Relaxed surfaces of CsHgNCl2O3 (P63/mmc)

Miller indices refer to the conventional cell with roughly a = 5.9 Å, c = 11.3 Å. A slab's termination, or an adsorbate's site, needn't be the most stable one. Unless it was free, the lattice is the bulk crystal's, which may come from another functional.

A (0001) slab (16 Cl, 8 Cs, 8 Hg, 8 N and 24 O atoms), relaxed in r2SCAN+rVV10 with the first 38 atoms held:
64
Lattice="5.8742 0 0 0 10.1743 0 0 0 38.5491" pbc="T T F"
Cl 0 3.391 13.264
Cl 2.937 8.479 13.264
Cs 0 0 13.732
Cs 2.937 5.087 13.732
Cl 2.937 1.696 14.201
Cl 0 6.783 14.201
Hg 2.937 1.696 16.503
O 0 2.135 16.503
N 0 3.391 16.503
O 1.088 4.02 16.503
O 4.786 4.02 16.503
Hg 0 6.783 16.503
O 2.937 7.222 16.503
N 2.937 8.479 16.503
O 1.849 9.107 16.503
O 4.026 9.107 16.503
Cl 2.937 1.696 18.806
Cl 0 6.783 18.806
Cs 0 0 19.275
Cs 2.937 5.087 19.275
Cl 0 3.391 19.743
Cl 2.937 8.479 19.743
O 1.849 1.067 22.046
O 4.026 1.067 22.046
N 2.937 1.696 22.046
O 2.937 2.953 22.046
Hg 0 3.391 22.046
O 1.088 6.154 22.046
O 4.786 6.154 22.046
N 0 6.783 22.046
O 0 8.04 22.046
Hg 2.937 8.479 22.046
Cl 0 3.391 24.348
Cl 2.937 8.479 24.348
Cs 0 0 24.817
Cs 2.937 5.087 24.817
Cl 2.937 1.696 25.285
Cl 0 6.783 25.285
Cl 2.937 8.361 8.621
Cl 0 3.502 8.652
Cs 0 0.05 8.788
O 1.849 1 10.983
O 4.025 1 10.983
N 2.937 1.635 11.035
Hg 0 3.522 10.956
O 0 8.098 10.981
Hg 2.937 8.329 10.952
O 2.937 2.876 11.136
O 1.086 6.217 11.114
O 4.788 6.217 11.114
N 0 6.837 11.069
O 0 2.211 27.413
O 1.851 9.045 27.435
O 4.023 9.045 27.435
N 0 3.452 27.514
N 2.937 8.425 27.48
Hg 2.937 1.565 27.593
O 1.088 4.087 27.566
O 4.786 4.087 27.566
Hg 0 6.933 27.597
O 2.937 7.164 27.568
Cs 2.937 5.037 29.761
Cl 2.937 1.585 29.897
Cl 0 6.901 29.928
